Relaxed structures: P-43m Cu3NbSe4(110) on I-42d CuInS2(110)

2 cells of Cu3NbSe4(110) on 2 of CuInS2(110), with [1-10] along [1-10]; the film is strained by −1.3% and −2.2% in the plane and +1.5% along its normal. The learned potential PET-MAD placed the film on the substrate, for up to three pairs of terminations. DFT then relaxed up to 6 Å on each side of the interface, with the rest of the substrate held and the rest of the film rigid, and the same atoms of each slab alone.

The interface (60 Cu, 24 In, 12 Nb, 48 S and 48 Se atoms), relaxed in r2SCAN+rVV10:
192
Lattice="4.4591 6.3681 0 -9.0945 6.3681 0 0 0 61.44" pbc="T T F"
S 1.046 3.769 6.947
S -1.272 10.137 6.947
S -1.075 0.843 7.071
S -3.393 7.211 7.071
Cu -0.854 2.984 7.747
In -5.427 5.997 7.679
In 1.35 5.997 7.679
Cu -3.172 9.352 7.747
Cu -4.719 3.312 8.929
Cu 2.058 3.312 8.929
S -2.435 3.916 9.016
S -4.753 10.284 9.016
In -9.027 6.399 9.096
In -2.251 6.399 9.096
S -6.765 7.344 9.236
S 0.012 7.344 9.236
S -5.639 4.064 10.921
S 1.138 4.064 10.921
In -1.183 3.179 11.031
Cu -5.688 6.367 11.031
Cu 1.089 6.367 11.031
In -3.501 9.547 11.031
S -3.504 7.072 11.156
S 3.273 7.072 11.156
S -6.908 7.072 12.867
S -0.131 7.072 12.867
Cu 0 0 12.98
In -4.547 3.184 12.98
In 2.229 3.184 12.98
Cu -2.318 6.368 12.98
S -2.231 4.072 13.093
S -4.549 10.441 13.093
S -1.072 0.888 14.811
S -3.39 7.256 14.811
Cu -1.159 3.184 14.924
In -5.706 6.368 14.924
In 1.071 6.368 14.924
Cu -3.477 9.552 14.924
S 1.028 3.888 15.037
S -1.29 10.256 15.037
S -2.36 3.888 16.755
S -4.678 10.256 16.755
In 0 0 16.867
Cu -4.547 3.184 16.867
Cu 2.23 3.184 16.867
In -2.318 6.368 16.867
S -6.778 7.256 16.98
S -0.001 7.257 16.98
S -5.619 4.072 18.698
S 1.157 4.073 18.698
In -1.159 3.184 18.811
Cu -5.706 6.368 18.811
Cu 1.071 6.368 18.811
In -3.477 9.552 18.811
S -3.519 7.072 18.924
S 3.257 7.072 18.924
S -6.908 7.072 20.642
S -0.131 7.072 20.642
Cu 0 0 20.754
In -4.547 3.184 20.754
In 2.23 3.184 20.754
Cu -2.318 6.368 20.754
S -2.231 4.072 20.867
S -4.549 10.441 20.867
S -1.072 0.888 22.585
S -3.39 7.256 22.585
Cu -1.159 3.184 22.698
In -5.706 6.368 22.698
In 1.071 6.368 22.698
Cu -3.477 9.552 22.698
S 1.028 3.888 22.811
S -1.29 10.256 22.811
S -4.659 10.299 24.504
In 0.028 0.045 24.64
Cu -4.497 3.229 24.638
S -2.298 3.915 24.556
In -2.293 6.393 24.637
Cu -6.836 9.589 24.628
S -6.754 7.306 24.747
S 0.028 7.293 24.753
S -5.597 4.248 26.384
S 1.282 4.14 26.492
In -3.384 9.567 26.509
In -1.04 3.324 26.639
Cu 1.143 6.418 26.6
S -1.16 0.83 26.683
Cu -5.806 6.555 26.704
S -3.525 7.112 26.671
Cu -8.593 6.482 27.942
In -4.281 3.119 28.094
Cu -2.203 6.34 28.362
S -0.07 7.124 28.387
In -6.65 9.396 28.412
S -4.442 10.646 28.464
S -2.159 4.117 28.716
S -6.652 7.03 28.74
Cu 0.785 6.678 30.34
Cu -3.633 9.753 30.299
Se -3.106 7.448 30.441
Se 1.583 4.441 30.506
Se -4.159 10.75 32.423
Se -1.919 4.305 32.517
Nb 0.338 5.116 32.5
Cu -1.934 6.711 32.472
Se -6.499 7.533 32.536
Se 0.305 7.598 32.471
Nb -4.209 8.271 32.465
Cu -6.425 9.944 32.545
Se -0.726 1.167 34.492
Cu -0.78 3.592 34.516
Se -5.273 4.355 34.494
Se 1.514 4.363 34.514
Cu -5.341 6.787 34.511
Cu 1.439 6.768 34.473
Se -3.036 7.515 34.487
Cu -3.095 9.923 34.469
Nb -1.888 1.966 36.498
Cu -4.167 3.557 36.502
Se -1.895 4.412 36.498
Nb -6.435 5.15 36.498
Cu -8.715 6.741 36.502
Se 0.269 7.501 36.501
Se -6.443 7.596 36.498
Se -4.279 10.685 36.501
Se -0.74 1.166 38.509
Cu -0.807 3.583 38.517
Se 1.488 4.349 38.524
Se -5.287 4.35 38.509
Cu -5.354 6.767 38.517
Cu 1.426 6.766 38.517
Se -3.059 7.533 38.524
Cu -3.122 9.95 38.517
Se -1.961 4.317 40.537
Nb 0.342 5.15 40.533
Cu -1.938 6.741 40.538
Se -6.508 7.501 40.537
Se 0.334 7.596 40.534
Nb -4.205 8.334 40.533
Cu -6.485 9.925 40.538
Se -4.213 10.78 40.534
Se 1.49 4.35 42.544
Se -3.057 7.534 42.544
Se -0.741 1.165 42.559
Cu -0.804 3.582 42.553
Se -5.289 4.349 42.559
Cu -5.351 6.766 42.553
Cu 1.423 6.767 42.553
Cu -3.125 9.951 42.553
Nb -1.888 1.966 44.569
Cu -4.167 3.557 44.573
Se -1.895 4.412 44.569
Nb -6.435 5.15 44.569
Cu -8.715 6.741 44.573
Se 0.269 7.501 44.572
Se -6.443 7.596 44.569
Se -4.279 10.685 44.572
Se -0.74 1.166 46.58
Cu -0.807 3.583 46.588
Se 1.488 4.349 46.595
Se -5.287 4.35 46.58
Cu -5.354 6.767 46.588
Cu 1.426 6.766 46.588
Se -3.059 7.533 46.595
Cu -3.122 9.95 46.588
Se -1.961 4.317 48.607
Nb 0.342 5.15 48.604
Cu -1.938 6.741 48.609
Se -6.508 7.501 48.607
Se 0.334 7.596 48.604
Nb -4.205 8.334 48.604
Cu -6.485 9.925 48.609
Se -4.213 10.78 48.604
Cu -0.788 3.531 50.589
Se 1.493 4.346 50.607
Cu -5.335 6.715 50.589
Cu 1.373 6.781 50.649
Se -3.054 7.53 50.607
Cu -3.175 9.965 50.649
Se -0.774 1.132 50.665
Se -5.322 4.316 50.665
Se -1.875 4.47 52.529
Se -6.422 7.654 52.529
Nb -1.903 1.96 52.677
Cu -4.145 3.592 52.656
Nb -6.45 5.144 52.677
Cu -8.693 6.777 52.656
Se 0.284 7.538 52.666
Se -4.263 10.722 52.666
Cu -0.474 3.56 54.149
Cu -5.021 6.744 54.149
Se -0.574 1.313 54.667
Se -5.121 4.497 54.667

The strained slab of P-43m Cu3NbSe4(110) alone (36 Cu, 12 Nb and 48 Se atoms), relaxed in r2SCAN+rVV10:
96
Lattice="4.4591 6.3681 0 -9.0945 6.3681 0 0 0 38.4" pbc="T T F"
Se 1.748 4.62 7.089
Se -2.798 7.806 7.089
Cu 1.784 6.877 7.561
Cu -2.762 10.062 7.563
Se -1.847 4.476 9.079
Nb 0.435 5.261 9.084
Cu -1.811 6.899 9.107
Se -6.394 7.659 9.079
Nb -4.112 8.445 9.084
Cu -6.359 10.082 9.108
Se 0.455 7.772 9.233
Se -4.093 10.957 9.234
Se -0.647 1.282 11.143
Cu -0.754 3.72 11.098
Se 1.562 4.428 11.107
Se -5.194 4.466 11.143
Cu -5.301 6.904 11.098
Se -2.985 7.612 11.107
Cu 1.532 6.821 11.168
Cu -3.016 10.005 11.168
Nb -1.798 2.09 13.145
Cu -4.078 3.681 13.15
Se -1.806 4.537 13.145
Nb -6.346 5.274 13.145
Cu -8.625 6.865 13.15
Se 0.358 7.626 13.148
Se -6.353 7.721 13.145
Se -4.189 10.81 13.148
Se -0.65 1.291 15.156
Cu -0.717 3.707 15.164
Se -5.197 4.475 15.156
Se 1.578 4.473 15.171
Cu -5.265 6.891 15.164
Cu 1.515 6.89 15.165
Se -2.969 7.657 15.171
Cu -3.032 10.074 15.165
Se -1.871 4.442 17.184
Nb 0.431 5.274 17.18
Cu -1.848 6.865 17.185
Se -6.419 7.626 17.184
Se 0.424 7.721 17.181
Nb -4.116 8.459 17.18
Cu -6.396 10.05 17.185
Se -4.124 10.905 17.181
Se -0.652 1.289 19.206
Cu -0.715 3.706 19.2
Se -5.199 4.473 19.206
Se 1.579 4.475 19.191
Cu -5.262 6.89 19.2
Cu 1.512 6.891 19.2
Se -2.968 7.659 19.191
Cu -3.035 10.075 19.2
Nb -1.798 2.09 21.216
Cu -4.078 3.681 21.22
Se -1.806 4.537 21.216
Nb -6.346 5.274 21.216
Cu -8.625 6.865 21.22
Se 0.358 7.626 21.219
Se -6.353 7.721 21.216
Se -4.189 10.81 21.219
Se -0.65 1.291 23.227
Cu -0.717 3.707 23.235
Se -5.197 4.475 23.227
Se 1.578 4.473 23.242
Cu -5.265 6.891 23.235
Cu 1.515 6.89 23.235
Se -2.969 7.657 23.242
Cu -3.032 10.074 23.235
Se -1.871 4.442 25.254
Nb 0.431 5.274 25.251
Cu -1.848 6.865 25.256
Se -6.419 7.626 25.254
Se 0.424 7.721 25.251
Nb -4.116 8.459 25.251
Cu -6.396 10.05 25.256
Se -4.124 10.905 25.251
Cu -0.698 3.656 27.235
Cu -5.246 6.84 27.235
Se -0.685 1.256 27.311
Se -5.232 4.44 27.311
Se 1.583 4.47 27.254
Cu 1.462 6.906 27.296
Se -2.964 7.654 27.254
Cu -3.085 10.09 27.296
Se -1.785 4.595 29.176
Se -6.332 7.779 29.176
Nb -1.814 2.084 29.324
Cu -4.056 3.717 29.303
Nb -6.361 5.268 29.324
Cu -8.603 6.901 29.303
Se 0.374 7.663 29.313
Se -4.174 10.847 29.313
Cu -0.384 3.684 30.796
Cu -4.931 6.868 30.796
Se -0.484 1.438 31.314
Se -5.032 4.622 31.314
